Relaxed point defects in Ba10V6O25 (P-6)

Each is one defect in a periodic cell, named by the atoms that it adds and removes. Nearby atoms may have rearranged, and its site needn't be the most stable one. Unless it was free, the lattice is the bulk crystal's, which may come from another functional.

O in place of one V atom (Ba20O51V11, charge -3), loosely relaxed in r2SCAN+rVV10:
82
Lattice="5.2057 -9.0165 0 -5.2057 -9.0165 0 0 0 -15.6713" pbc="T T T"
Ba 3.901 -11.044 -15.652
O 1.053 -10.507 -15.646
O -1.507 -4.773 -15.649
O 2.029 -8.189 -14.401
O -3.031 -6.773 -14.425
O 0.884 -3.18 -14.447
Ba -0.136 -12.117 -13.669
Ba -0.006 -6.016 -13.681
O -0.801 -14.986 -13.16
O -2.33 -9.907 -13.149
O 4.096 -10.162 -12.977
V -1.681 -14.533 -11.755
O 1.166 -12.898 -11.754
O 3.601 -10.917 -11.8
O 0.042 -10.242 -11.757
V -1.462 -9.406 -11.759
Ba 2.194 -8.81 -11.753
O -1.022 -7.738 -11.756
Ba -3.405 -6.15 -11.752
O 1.95 -6.215 -11.751
Ba 0.868 -2.606 -11.754
O -1.915 -12.831 -11.749
O -0.725 -4.756 -11.75
O 4.054 -10.219 -10.571
O -0.792 -14.994 -10.359
O -2.332 -9.907 -10.37
Ba -0.131 -12.113 -9.838
Ba -0.008 -6.017 -9.817
O 2.032 -8.189 -9.1
O -3.005 -6.76 -9.078
O 0.884 -3.181 -9.059
Ba 3.888 -11.05 -7.886
Ba -1.084 -15.923 -7.797
O 1.047 -10.498 -7.848
Ba -2.841 -9.22 -7.795
V 1.127 -8.77 -7.77
O -0.414 -8.024 -7.8
O 1.841 -5.442 -7.768
O -1.497 -4.775 -7.832
O 0.844 -13.718 -7.748
O -1.918 -11.979 -7.652
V -2.948 -5.687 -7.747
V 1.749 -3.731 -7.696
O 5.167 -9.082 -6.941
O 1.897 -8.216 -6.335
O -2.837 -6.652 -6.327
O 0.808 -3.354 -6.305
Ba 0.02 -12.031 -5.892
Ba -0.031 -6.075 -5.884
O -0.867 -14.983 -5.254
O 2.927 -11.353 -5.267
O -2.091 -9.886 -5.262
V -1.779 -14.444 -3.91
O 1.461 -13.31 -3.919
O -1.825 -12.716 -3.921
V 2.934 -12.402 -3.915
O 0.349 -10.135 -3.914
V -1.19 -9.346 -3.915
Ba 2.685 -8.928 -3.901
O -1.068 -7.633 -3.911
Ba -3.846 -6.924 -3.904
O 1.866 -6.149 -3.903
O -0.88 -4.391 -3.909
Ba 1.135 -2.32 -3.905
O -0.865 -14.955 -2.557
O 2.914 -11.36 -2.558
O -2.086 -9.89 -2.565
Ba 0.021 -12.036 -1.942
Ba -0.037 -6.079 -1.933
O 1.885 -8.221 -1.484
O -2.833 -6.648 -1.496
O 0.806 -3.368 -1.521
O 5.164 -9.083 -1.031
O -1.92 -11.973 -0.184
O 0.835 -13.723 -0.084
Ba -2.858 -9.219 -0.057
V -2.957 -5.688 -0.074
O 1.851 -5.446 -0.056
V 1.753 -3.736 -0.133
Ba -1.087 -15.941 -0.049
V 1.117 -8.778 -0.049
O -0.425 -8.037 -0.019

O in place of one V atom (Ba20O51V11, charge -2, atomic moments summing to 0.8 μB), loosely relaxed in r2SCAN+rVV10:
82
Lattice="5.2057 -9.0165 0 -5.2057 -9.0165 0 0 0 -15.6713" pbc="T T T"
O -1.53 -4.775 -15.657
O 1.064 -10.499 -15.638
O 2.027 -8.174 -14.388
O -3.03 -6.788 -14.418
O 0.853 -3.226 -14.402
Ba -0.01 -12.127 -13.672
Ba -0.089 -6.039 -13.743
O -0.943 -15.033 -13.132
O -2.275 -9.866 -13.135
O 4.177 -10.123 -12.951
V -1.787 -14.465 -11.755
O 1.288 -13.082 -11.751
O -1.804 -12.752 -11.759
O 3.673 -10.835 -11.758
O 0.143 -10.209 -11.755
V -1.383 -9.39 -11.756
Ba 2.275 -8.68 -11.752
O -1.016 -7.698 -11.753
O 1.765 -5.988 -11.753
O -1.072 -4.72 -11.752
Ba 0.976 -2.552 -11.753
Ba -3.597 -6.428 -11.749
O 4.181 -10.118 -10.569
O -0.944 -15.022 -10.375
O -2.274 -9.869 -10.378
Ba -0.017 -12.128 -9.833
Ba -0.088 -6.04 -9.758
O 2.022 -8.171 -9.117
O -3.026 -6.787 -9.086
O 0.852 -3.231 -9.104
O 1.058 -10.496 -7.866
Ba -1.098 -15.936 -7.774
O 0.814 -13.746 -7.751
Ba 3.915 -11.045 -7.833
Ba -2.844 -9.231 -7.777
V 1.124 -8.768 -7.79
O -0.418 -8.013 -7.823
V -2.975 -5.706 -7.755
O 1.806 -5.463 -7.783
O -1.53 -4.782 -7.841
O -1.895 -12.027 -7.744
V 1.755 -3.75 -7.746
O -0.029 -0.061 -6.928
O 1.9 -8.23 -6.356
O -2.846 -6.662 -6.334
O 0.85 -3.32 -6.348
Ba 0.01 -12.04 -5.888
Ba -0.038 -6.071 -5.879
O -0.853 -14.957 -5.265
O 2.917 -11.358 -5.274
O -2.062 -9.92 -5.27
V -1.774 -14.447 -3.915
O 1.482 -13.326 -3.915
O -1.841 -12.724 -3.919
V 2.941 -12.403 -3.917
O 0.364 -10.121 -3.917
V -1.182 -9.355 -3.915
Ba 2.699 -8.936 -3.91
O -1.086 -7.639 -3.913
Ba -3.857 -6.933 -3.908
O 1.88 -6.177 -3.912
O -0.849 -4.364 -3.914
Ba 1.149 -2.317 -3.909
O -0.854 -14.944 -2.56
O 2.915 -11.359 -2.56
O -2.056 -9.924 -2.558
Ba 0.008 -12.041 -1.946
Ba -0.036 -6.071 -1.948
O 1.895 -8.23 -1.473
O -2.84 -6.658 -1.492
O 0.854 -3.327 -1.481
O -0.026 -0.059 -1.01
Ba -1.097 -15.944 -0.072
O 0.812 -13.747 -0.082
O -1.893 -12.025 -0.086
Ba -2.848 -9.227 -0.07
V -2.974 -5.702 -0.073
V 1.76 -3.752 -0.083
Ba 3.927 -11.036 -0.026
V 1.122 -8.771 -0.039
O -0.421 -8.018 -0.003
O 1.813 -5.466 -0.041

Ba in place of one O atom (Ba21O49V12, charge +2), loosely relaxed in r2SCAN+rVV10:
82
Lattice="5.2057 -9.0165 0 -5.2057 -9.0165 0 0 0 -15.6713" pbc="T T T"
Ba -1.287 -15.424 -15.536
O 0.92 -13.668 -15.524
O -1.9 -11.973 -15.489
Ba 3.591 -11.465 -15.532
O 0.995 -10.395 -15.52
Ba -2.303 -9.192 -15.502
O 1.982 -8.017 -14.287
O -2.717 -6.69 -14.265
O 0.744 -3.312 -14.256
Ba 0 -6.014 -13.86
Ba 0.004 -12.021 -13.481
O -0.767 -14.715 -13.121
O 2.721 -11.353 -13.117
O -1.949 -10.01 -13.094
O -1.007 -7.603 -11.893
O 1.879 -6.093 -11.91
O -0.878 -4.358 -11.896
Ba 2.534 -8.858 -11.759
V -1.74 -14.473 -11.718
V 2.993 -12.307 -11.706
V -1.243 -9.294 -11.693
Ba -3.722 -6.763 -11.749
Ba 1.201 -2.403 -11.737
O 1.526 -13.182 -11.454
O -1.779 -12.767 -11.469
O 0.258 -10.113 -11.464
O -0.901 -15.309 -10.491
O 3.309 -11.153 -10.491
O -2.373 -9.621 -10.46
Ba 0.009 -6.018 -9.908
Ba -0.017 -12.016 -9.584
O 2.099 -8.273 -9.254
O -3.044 -6.714 -9.229
O 0.912 -3.036 -9.222
O -1.467 -4.757 -8.053
O -0.37 -7.924 -8.045
O 1.827 -5.369 -8.04
V 1.139 -8.717 -7.909
V -2.92 -5.646 -7.898
V 1.768 -3.667 -7.882
Ba -1.075 -15.864 -7.806
Ba 3.863 -11.038 -7.8
Ba -2.81 -9.162 -7.786
O 0.891 -13.662 -7.736
O -1.88 -11.961 -7.718
O 0.99 -10.427 -7.737
O 5.184 -9.019 -7.193
O 1.89 -8.043 -6.513
O -2.722 -6.623 -6.492
O 0.812 -3.356 -6.482
Ba -0.008 -6.016 -6.084
Ba -0.001 -12.016 -5.766
O -0.76 -14.713 -5.292
O 2.725 -11.356 -5.285
O -1.978 -9.993 -5.263
Ba 2.411 -8.866 -4.168
Ba -3.662 -6.629 -4.121
O 1.912 -6.134 -4.069
Ba 1.274 -2.521 -4.119
O -1.068 -7.606 -4.029
O -0.864 -4.32 -4.034
V -1.694 -14.545 -3.876
V 3.032 -12.233 -3.855
V -1.327 -9.296 -3.852
O 0.178 -10.098 -3.56
O 1.577 -13.107 -3.506
O -1.753 -12.849 -3.531
O -0.855 -15.478 -2.679
O 3.437 -11.026 -2.677
O -2.496 -9.607 -2.614
Ba 0.032 -6.025 -2.193
Ba -5.204 -9.017 -1.861
Ba -0.026 -11.997 -1.747
O 2.524 -8.45 -1.275
O -3.439 -7.005 -1.219
O 0.855 -2.557 -1.218
O 1.693 -5.179 -0.353
O -1.555 -4.978 -0.386
O -0.129 -7.879 -0.35
V 1.347 -8.717 -0.037
V -3.023 -5.817 -0.032
V 1.672 -3.486 -0.009

Ba in place of one O atom (Ba21O49V12, charge +4), relaxed in r2SCAN+rVV10:
82
Lattice="5.2057 -9.0165 0 -5.2057 -9.0165 0 0 0 -15.6713" pbc="T T T"
Ba -1.391 -15.201 -15.649
O 0.971 -13.679 -15.572
O -1.92 -12.034 -15.55
Ba 3.453 -11.631 -15.646
O 0.949 -10.352 -15.555
Ba -2.06 -9.229 -15.632
O 2.115 -8.032 -14.286
O -2.804 -6.821 -14.288
O 0.695 -3.177 -14.273
Ba -0.005 -6.012 -13.852
Ba 0.007 -12.03 -13.579
O -0.752 -14.821 -13.149
O 2.816 -11.299 -13.143
O -2.069 -9.963 -13.126
O -1.034 -7.612 -11.879
O 1.894 -6.091 -11.908
O -0.879 -4.348 -11.867
V -1.716 -14.487 -11.761
V -1.259 -9.312 -11.753
Ba 2.502 -8.864 -11.785
Ba -3.703 -6.713 -11.777
Ba 1.24 -2.453 -11.761
V 2.993 -12.286 -11.744
O 1.517 -13.164 -11.569
O -1.751 -12.772 -11.584
O 0.259 -10.121 -11.635
O -0.871 -15.235 -10.478
O 3.201 -11.168 -10.467
O -2.248 -9.741 -10.428
Ba 0.017 -6.051 -9.93
Ba -0.015 -11.985 -9.697
O 2.163 -8.206 -9.285
O -3.107 -6.848 -9.238
O 0.838 -2.912 -9.232
O -1.502 -4.855 -8.068
O -0.283 -7.917 -7.995
O 1.767 -5.289 -8.048
V 1.242 -8.712 -7.934
V -2.976 -5.739 -7.939
V 1.719 -3.572 -7.922
Ba -1.225 -15.603 -7.849
O 0.87 -13.704 -7.844
O -1.904 -11.921 -7.812
Ba 3.72 -11.306 -7.833
O 1.063 -10.421 -7.845
Ba -2.529 -9.168 -7.817
O 2.106 -8.097 -6.59
O -2.846 -6.75 -6.565
O 0.76 -3.185 -6.558
Ba -0.008 -6.008 -6.033
Ba 0.001 -12.015 -5.819
O -0.791 -14.754 -5.352
O 2.762 -11.337 -5.345
O -1.983 -9.974 -5.337
O -5.198 -9.016 -4.087
Ba 2.572 -8.86 -4.143
O -1.049 -7.623 -4.063
Ba -3.753 -6.797 -4.132
O 1.916 -6.099 -4.072
O -0.89 -4.309 -4.061
Ba 1.183 -2.373 -4.124
V -1.706 -14.449 -3.934
V 2.952 -12.282 -3.925
V -1.256 -9.329 -3.924
O -1.759 -12.742 -3.751
O 0.258 -10.123 -3.753
O 1.496 -13.176 -3.744
O -0.853 -15.12 -2.593
O 3.106 -11.204 -2.589
O -2.247 -9.75 -2.577
Ba 0.002 -6.017 -2.259
Ba -0.007 -12.009 -1.918
Ba -5.201 -9.012 -1.784
O 2.622 -8.442 -1.25
O -3.406 -7.072 -1.254
O 0.794 -2.515 -1.234
O -0.001 -7.795 -0.321
O -1.542 -5.114 -0.327
O 1.545 -5.118 -0.319
V 1.432 -8.698 -0.033
V -3.04 -5.906 -0.042
V 1.61 -3.426 -0.023

Ba in place of one O atom (Ba21O49V12, charge +3, atomic moments summing to 0.2 μB), relaxed in r2SCAN+rVV10:
82
Lattice="5.2057 -9.0165 0 -5.2057 -9.0165 0 0 0 -15.6713" pbc="T T T"
Ba -1.354 -15.288 -15.59
O 0.955 -13.666 -15.571
Ba 3.511 -11.554 -15.584
O 0.953 -10.369 -15.56
Ba -2.183 -9.222 -15.574
O -1.905 -12.032 -15.547
O 2.001 -8.013 -14.295
O -2.737 -6.732 -14.292
O 0.734 -3.283 -14.274
Ba -0.009 -6.011 -13.865
Ba 0.01 -12.03 -13.561
O -0.777 -14.738 -13.137
O 2.759 -11.358 -13.125
O -1.968 -9.993 -13.113
O -1.028 -7.61 -11.875
O 1.884 -6.097 -11.905
O -0.867 -4.348 -11.861
Ba 2.611 -8.866 -11.832
Ba -3.761 -6.803 -11.821
Ba 1.192 -2.353 -11.805
V -1.748 -14.44 -11.748
V 2.97 -12.332 -11.723
V -1.191 -9.316 -11.736
O -1.803 -12.73 -11.563
O 0.331 -10.107 -11.606
O 1.509 -13.227 -11.541
O -0.889 -15.164 -10.457
O 3.153 -11.212 -10.441
O -2.175 -9.76 -10.408
Ba 0.015 -6.047 -9.957
Ba -0.014 -11.992 -9.71
O 2.182 -8.235 -9.289
O -3.123 -6.846 -9.243
O 0.85 -2.886 -9.234
O 1.759 -5.285 -8.054
O -1.503 -4.856 -8.068
O -0.276 -7.908 -8.004
Ba -1.225 -15.6 -7.863
V 1.246 -8.715 -7.942
V -2.979 -5.74 -7.944
V 1.719 -3.566 -7.928
O 0.869 -13.702 -7.834
O -1.899 -11.927 -7.802
Ba 3.718 -11.3 -7.844
O 1.051 -10.423 -7.833
Ba -2.523 -9.171 -7.832
O 2.11 -8.099 -6.595
O -2.848 -6.752 -6.568
O 0.76 -3.182 -6.559
Ba -0.007 -6.003 -6.041
Ba 0.004 -12.019 -5.812
O -0.784 -14.758 -5.347
O 2.765 -11.341 -5.339
O -1.983 -9.98 -5.336
O -5.196 -9.016 -4.135
Ba 2.577 -8.86 -4.149
O -1.043 -7.628 -4.077
Ba -3.751 -6.805 -4.126
O 1.918 -6.098 -4.084
O -0.888 -4.312 -4.06
Ba 1.182 -2.368 -4.116
V -1.703 -14.453 -3.928
V 2.956 -12.281 -3.915
V -1.252 -9.333 -3.923
O 0.262 -10.129 -3.757
O 1.499 -13.174 -3.734
O -1.754 -12.744 -3.749
O -0.859 -15.132 -2.589
O 3.122 -11.2 -2.585
O -2.241 -9.744 -2.575
Ba 0.006 -6.029 -2.255
Ba -0.009 -12.006 -1.89
Ba 5.184 -9.006 -1.795
O 2.572 -8.429 -1.261
O -3.417 -7.051 -1.243
O 0.815 -2.515 -1.221
O -0.084 -7.833 -0.358
O 1.602 -5.153 -0.371
O -1.544 -5.043 -0.382
V 1.369 -8.701 -0.053
V -3.025 -5.857 -0.059
V 1.64 -3.466 -0.038

Ba in place of one O atom (Ba21O49V12, charge +1, atomic moments summing to 1 μB), loosely relaxed in r2SCAN+rVV10:
82
Lattice="5.2057 -9.0165 0 -5.2057 -9.0165 0 0 0 -15.6713" pbc="T T T"
Ba -1.292 -15.434 -15.526
O 0.896 -13.662 -15.531
O -1.898 -11.957 -15.489
Ba 3.58 -11.466 -15.534
O 0.994 -10.421 -15.521
Ba -2.288 -9.17 -15.509
O 1.987 -7.973 -14.258
O -2.699 -6.703 -14.251
O 0.741 -3.316 -14.249
Ba -0.001 -6.021 -13.863
Ba 0.011 -12.017 -13.495
O -0.781 -14.698 -13.114
O 2.722 -11.369 -13.11
O -1.934 -10.003 -13.092
O -1.003 -7.604 -11.873
O 1.876 -6.077 -11.887
O -0.879 -4.36 -11.879
Ba 2.565 -8.848 -11.778
Ba -3.733 -6.788 -11.767
V -1.746 -14.452 -11.708
V 2.985 -12.318 -11.697
V -1.226 -9.297 -11.688
Ba 1.185 -2.377 -11.746
O 1.52 -13.196 -11.451
O -1.786 -12.745 -11.467
O 0.278 -10.111 -11.466
O -0.899 -15.275 -10.478
O 3.286 -11.164 -10.479
O -2.343 -9.643 -10.447
Ba 0.008 -6.019 -9.911
Ba -0.015 -12.013 -9.595
O 2.092 -8.26 -9.258
O -3.035 -6.715 -9.236
O 0.906 -3.05 -9.23
O -0.366 -7.915 -8.033
O 1.818 -5.374 -8.031
O -1.462 -4.765 -8.047
V 1.145 -8.71 -7.907
V -2.919 -5.651 -7.903
V 1.762 -3.67 -7.886
Ba -1.074 -15.855 -7.816
Ba 3.851 -11.045 -7.807
Ba -2.797 -9.17 -7.793
O 0.897 -13.659 -7.749
O -1.882 -11.974 -7.732
O 0.985 -10.42 -7.749
O 5.188 -9.022 -7.342
O 1.906 -8.053 -6.509
O -2.736 -6.629 -6.495
O 0.812 -3.345 -6.486
Ba -0.01 -6.018 -6.071
Ba 0.001 -12.013 -5.765
O -0.756 -14.713 -5.301
O 2.717 -11.342 -5.296
O -1.989 -10.026 -5.28
Ba 2.389 -8.869 -4.124
Ba -3.646 -6.62 -4.098
O 1.905 -6.126 -4.069
Ba 1.266 -2.527 -4.103
O -1.058 -7.606 -4.037
O -0.865 -4.334 -4.036
V -1.694 -14.544 -3.885
V 3.031 -12.234 -3.868
V -1.335 -9.305 -3.869
O 0.176 -10.118 -3.584
O 1.565 -13.104 -3.527
O -1.749 -12.848 -3.541
O -0.86 -15.466 -2.678
O 3.442 -11.031 -2.68
O -2.514 -9.602 -2.627
Ba 0.013 -6.039 -2.171
Ba 0 0.001 -1.883
Ba -0.019 -11.994 -1.746
O 2.592 -8.482 -1.228
O -3.471 -7.025 -1.2
O 0.855 -2.539 -1.207
O 1.701 -5.172 -0.357
O -1.551 -4.965 -0.364
O -0.137 -7.876 -0.322
V 1.359 -8.724 -0.011
V -3.033 -5.815 -0.019
V 1.675 -3.478 -0.005

V in place of one O atom (Ba20O49V13, charge +1, atomic moments summing to 3.3 μB), loosely relaxed in r2SCAN+rVV10:
82
Lattice="5.2057 -9.0165 0 -5.2057 -9.0165 0 0 0 -15.6713" pbc="T T T"
O 0.863 -13.694 -15.587
O -1.861 -12.112 -15.624
O 1.042 -10.423 -15.638
Ba -1.286 -15.337 -15.283
O 1.982 -8.118 -14.274
O -2.824 -6.743 -14.332
O 0.813 -3.096 -14.332
Ba -0.035 -6.039 -13.797
Ba 0.054 -11.947 -13.606
O 2.846 -11.3 -13.182
O -1.927 -9.909 -13.214
O -0.656 -14.737 -12.959
O -0.987 -7.584 -11.855
O -0.823 -4.322 -11.874
V 3.026 -12.28 -11.779
V -1.245 -9.283 -11.765
Ba 2.523 -8.862 -11.76
O 1.959 -6.081 -11.835
Ba 1.176 -2.347 -11.777
Ba -3.686 -6.764 -11.713
V -1.694 -14.372 -11.634
O 1.56 -13.168 -11.603
O -1.781 -12.655 -11.587
O 0.248 -10.121 -11.532
O 3.217 -11.167 -10.495
O -2.392 -9.616 -10.542
O -0.825 -14.945 -10.287
Ba 0.031 -5.987 -9.857
Ba 0.052 -12.072 -9.653
O 2.108 -8.258 -9.242
O -2.904 -6.693 -9.221
O 0.866 -3.116 -9.231
O -0.347 -7.91 -7.986
V 1.151 -8.726 -7.893
O 1.827 -5.373 -7.942
O -1.414 -4.757 -7.933
V 1.756 -3.663 -7.867
O -1.884 -11.949 -7.832
Ba 3.872 -11.043 -7.8
O 0.976 -10.437 -7.771
Ba -2.773 -9.184 -7.816
V -2.854 -5.672 -7.845
Ba -1.081 -15.877 -7.742
O 0.929 -13.72 -7.74
O -5.187 -9.031 -7.214
O 1.932 -8.092 -6.497
O -2.685 -6.683 -6.464
O 0.872 -3.283 -6.445
Ba 0.05 -6.033 -5.969
Ba -0.092 -12.122 -5.862
O 2.792 -11.38 -5.326
O -0.847 -14.989 -5.186
O -2.185 -9.843 -5.231
Ba 2.45 -8.993 -4.157
Ba -3.695 -6.906 -4.131
V 2.87 -12.406 -3.961
O -0.915 -4.365 -4.019
Ba 1.135 -2.321 -3.979
O 1.418 -13.339 -3.898
O 0.244 -10.267 -3.92
V -1.231 -9.37 -3.895
O -0.954 -7.672 -3.917
V -1.755 -14.561 -3.805
O -1.856 -12.841 -3.768
O 1.891 -6.255 -3.849
O 2.869 -11.379 -2.593
O -2.106 -9.889 -2.519
O -0.833 -15.163 -2.407
Ba -0.103 -5.919 -2.064
Ba 0.011 -12.064 -1.913
V 4.484 -8.108 -1.898
O -3.001 -6.727 -1.422
O 0.849 -3.023 -1.408
O 2.656 -8.464 -1.266
O -0.138 -7.931 -0.348
Ba 3.771 -11.167 -0.051
V 1.359 -8.736 -0.072
O 1.642 -5.327 -0.094
O -1.519 -4.786 -0.081
Ba -2.521 -9.148 -0.038
V -2.968 -5.711 -0.028
V 1.695 -3.599 -0.038

V in place of one O atom (Ba20O49V13, charge -1, atomic moments summing to 1.8 μB), loosely relaxed in r2SCAN+rVV10:
82
Lattice="5.2057 -9.0165 0 -5.2057 -9.0165 0 0 0 -15.6713" pbc="T T T"
V 1.738 -3.692 -15.668
O 0.826 -13.727 -15.642
O -1.892 -12.006 -15.567
O 0.95 -10.437 -15.572
V 1.187 -8.732 -15.632
O 1.806 -5.414 -15.65
Ba -2.443 -9.295 -15.131
O 2.062 -8.193 -14.261
O 0.807 -3.181 -14.307
O -2.823 -6.675 -14.23
Ba -0.035 -6.01 -13.751
Ba 0.048 -12.121 -13.618
O -0.828 -14.838 -13.188
O 2.816 -11.41 -13.181
O -1.895 -10.206 -12.922
V -1.738 -14.505 -11.769
O -1.04 -7.712 -11.817
Ba -3.754 -6.839 -11.758
O 1.859 -6.106 -11.847
O -0.873 -4.378 -11.814
V 2.971 -12.337 -11.747
Ba 2.698 -8.851 -11.728
Ba 1.204 -2.442 -11.699
O 1.5 -13.227 -11.561
O -1.735 -12.8 -11.55
V -1.114 -9.422 -11.604
O 0.432 -10.155 -11.53
O -0.888 -15.278 -10.5
O 3.171 -11.219 -10.471
O -2.041 -9.898 -10.26
Ba -0.013 -6.047 -9.84
Ba 0.001 -12.033 -9.65
O -2.892 -6.648 -9.292
O 2.018 -8.173 -9.228
O 0.811 -3.168 -9.222
O -0.363 -7.883 -7.878
V -2.91 -5.636 -7.908
O 1.759 -5.388 -7.913
O -1.455 -4.741 -7.922
V 1.7 -3.679 -7.851
Ba -1.115 -15.806 -7.838
O 0.889 -13.66 -7.775
O -1.939 -11.974 -7.819
Ba 3.823 -11.021 -7.812
O 0.989 -10.399 -7.785
Ba -2.795 -9.156 -7.785
V 1.152 -8.677 -7.836
O 5.177 -8.985 -7.714
O -2.802 -6.679 -6.552
O 0.79 -3.268 -6.453
O 1.976 -8.104 -6.445
Ba -0.031 -6.005 -5.917
Ba -0.172 -11.83 -5.835
O -0.912 -14.76 -5.328
O -2.24 -9.907 -5.251
O 3.149 -11.126 -5.159
Ba 1.401 -15.511 -4.226
O 1.361 -12.978 -3.994
O -1.113 -7.478 -3.965
Ba 1.011 -2.38 -3.995
V -1.803 -14.347 -3.918
O -1.919 -12.634 -3.878
V 2.907 -12.222 -3.864
V -1.428 -9.199 -3.902
Ba 2.473 -8.83 -3.894
O 1.845 -6.084 -3.918
O -1.033 -4.38 -3.855
O 0.173 -10.03 -3.75
O -0.854 -14.824 -2.575
O 2.859 -11.272 -2.444
O -2.18 -9.942 -2.292
V -3.5 -8.656 -2.097
Ba 0.026 -6.043 -1.987
Ba -0.109 -11.919 -1.916
O 0.85 -3.271 -1.404
O 2.108 -8.234 -1.32
O -3.25 -6.954 -1.299
O -1.527 -4.847 -0.162
Ba -1.139 -15.781 -0.044
Ba 3.833 -11.178 -0.004
O -0.328 -7.896 -0.008
V -3.003 -5.736 -0.009

V in place of one O atom (Ba20O49V13, charge -3), loosely relaxed in r2SCAN+rVV10:
82
Lattice="5.2057 -9.0165 0 -5.2057 -9.0165 0 0 0 -15.6713" pbc="T T T"
O 0.813 -13.737 -15.657
O -1.886 -12.041 -15.569
O 0.962 -10.455 -15.566
V 1.152 -8.74 -15.626
O 1.818 -5.465 -15.644
Ba -2.579 -9.318 -15.129
O 0.805 -3.218 -14.311
O 1.997 -8.173 -14.241
O -2.837 -6.703 -14.234
Ba -0.054 -6.034 -13.752
Ba 0.05 -12.121 -13.636
O -0.826 -14.863 -13.175
O 2.825 -11.409 -13.202
O -1.895 -10.186 -12.939
V -1.735 -14.488 -11.761
V 2.979 -12.325 -11.756
Ba 2.682 -8.856 -11.761
O -1.027 -7.68 -11.772
Ba -3.75 -6.827 -11.78
O 1.859 -6.107 -11.82
O -0.862 -4.377 -11.813
Ba 1.199 -2.429 -11.72
O 1.499 -13.219 -11.575
O -1.754 -12.769 -11.596
O 0.435 -10.158 -11.552
V -1.121 -9.409 -11.601
O -0.855 -15.183 -10.455
O 3.197 -11.196 -10.476
O -2.072 -9.903 -10.261
Ba -0.012 -6.026 -9.833
Ba -0.024 -12.04 -9.679
O -2.897 -6.637 -9.28
O 2.018 -8.158 -9.232
O 0.816 -3.188 -9.23
O -0.358 -7.866 -7.864
V -2.923 -5.625 -7.893
O 1.767 -5.379 -7.877
O -1.457 -4.735 -7.896
Ba -1.105 -15.802 -7.828
O 0.878 -13.64 -7.788
O -1.936 -11.962 -7.818
Ba 3.818 -11.022 -7.825
O 0.983 -10.393 -7.812
Ba -2.787 -9.144 -7.793
O 5.178 -8.989 -7.792
V 1.156 -8.67 -7.84
V 1.701 -3.665 -7.841
O -2.851 -6.664 -6.532
O 0.79 -3.223 -6.452
O 1.998 -8.125 -6.449
Ba -0.029 -5.976 -5.902
Ba -0.172 -11.795 -5.815
O -0.903 -14.805 -5.306
O -2.209 -9.907 -5.294
O 3.12 -11.104 -5.177
Ba 1.403 -15.564 -4.144
O 1.37 -13 -4.021
O -1.08 -7.467 -4.032
Ba 1.022 -2.298 -3.954
V -1.805 -14.349 -3.912
O -1.931 -12.63 -3.901
V 2.907 -12.222 -3.884
V -1.499 -9.164 -3.887
Ba 2.417 -8.844 -3.859
O 1.843 -6.098 -3.909
O -1.001 -4.354 -3.869
O 0.126 -10.03 -3.742
O -0.866 -14.789 -2.548
O 2.835 -11.282 -2.451
O -2.036 -9.961 -2.193
V -3.295 -8.682 -2.112
Ba 0.005 -6.048 -1.985
Ba -0.09 -11.935 -1.917
O 0.863 -3.333 -1.419
O 2.09 -8.231 -1.307
O -3.217 -7.016 -1.313
O -1.5 -4.848 -0.153
Ba -1.128 -15.807 -0.029
Ba 3.851 -11.201 -0.019
O -0.382 -7.934 -0.017
V -2.994 -5.733 -0.025
V 1.745 -3.737 0

V in place of one O atom (Ba20O49V13, charge +2, atomic moments summing to 3.6 μB), loosely relaxed in r2SCAN+rVV10:
82
Lattice="5.2057 -9.0165 0 -5.2057 -9.0165 0 0 0 -15.6713" pbc="T T T"
O -1.867 -12.148 -15.649
O 1.086 -10.427 -15.648
O 0.761 -13.727 -15.535
Ba -1.469 -15.233 -15.298
O 0.784 -2.908 -14.416
O -2.904 -6.795 -14.316
O 1.893 -8.075 -14.244
Ba -0.188 -6.111 -13.891
Ba 0.053 -11.942 -13.571
O 2.832 -11.274 -13.199
O -1.94 -9.931 -13.18
O -0.672 -14.795 -12.954
O -0.831 -4.334 -11.953
O 1.927 -6.054 -11.859
V 3.053 -12.249 -11.797
O -1.002 -7.588 -11.843
Ba 1.213 -2.429 -11.782
V -1.318 -9.277 -11.714
Ba 2.395 -8.857 -11.729
Ba -3.69 -6.714 -11.685
V -1.699 -14.416 -11.623
O 1.58 -13.121 -11.565
O -1.743 -12.694 -11.532
O 0.158 -10.129 -11.409
O -2.551 -9.527 -10.554
O 3.354 -11.132 -10.537
O -0.852 -15.069 -10.297
Ba 0.012 -5.95 -9.879
Ba 0.067 -12.126 -9.587
O 2.301 -8.356 -9.162
O -3.035 -6.734 -9.169
O 0.899 -3.024 -9.211
O -0.308 -7.985 -8.127
O -1.504 -4.675 -8.052
O 1.9 -5.361 -8.039
V 1.201 -8.775 -7.905
V 1.807 -3.652 -7.892
O -1.867 -11.882 -7.798
O 1.077 -10.485 -7.778
V -2.896 -5.655 -7.844
Ba -1.074 -15.914 -7.666
O 0.846 -13.787 -7.654
Ba 3.956 -11.007 -7.707
Ba -2.766 -9.143 -7.715
O 1.896 -8.115 -6.48
O -2.588 -6.657 -6.486
O 0.895 -3.32 -6.481
O -5.142 -8.973 -6.274
Ba 0.061 -6.038 -6.023
Ba -0.032 -12.045 -5.804
O 2.741 -11.422 -5.385
O -0.88 -14.828 -5.262
O -1.918 -9.909 -5.289
Ba -3.861 -7.049 -4.306
Ba 2.792 -8.974 -4.198
O -0.789 -4.271 -4.106
Ba 1.167 -2.185 -4.1
V 2.933 -12.423 -4.007
O 1.891 -6.255 -3.977
O 1.523 -13.407 -3.858
V -1.132 -9.286 -3.895
O -1.109 -7.564 -3.938
V -1.779 -14.514 -3.845
O 0.41 -10.04 -3.813
O -1.87 -12.803 -3.684
O 2.955 -11.34 -2.677
O -2.058 -9.88 -2.577
O -0.893 -15.257 -2.529
Ba -0.002 -5.886 -2.197
Ba 0.069 -12.026 -1.953
V -0.325 -17.014 -1.582
O 0.862 -2.97 -1.48
O -3.751 -7.104 -1.26
O 2.867 -8.479 -1.123
O -0.057 -7.939 -0.482
O -1.73 -5.029 -0.39
Ba 3.725 -11.268 -0.154
Ba -2.431 -9.247 -0.06
V 1.432 -8.739 -0.096
V -3.203 -5.876 -0.075
O 1.488 -5.247 -0.073
V 1.656 -3.526 -0.084
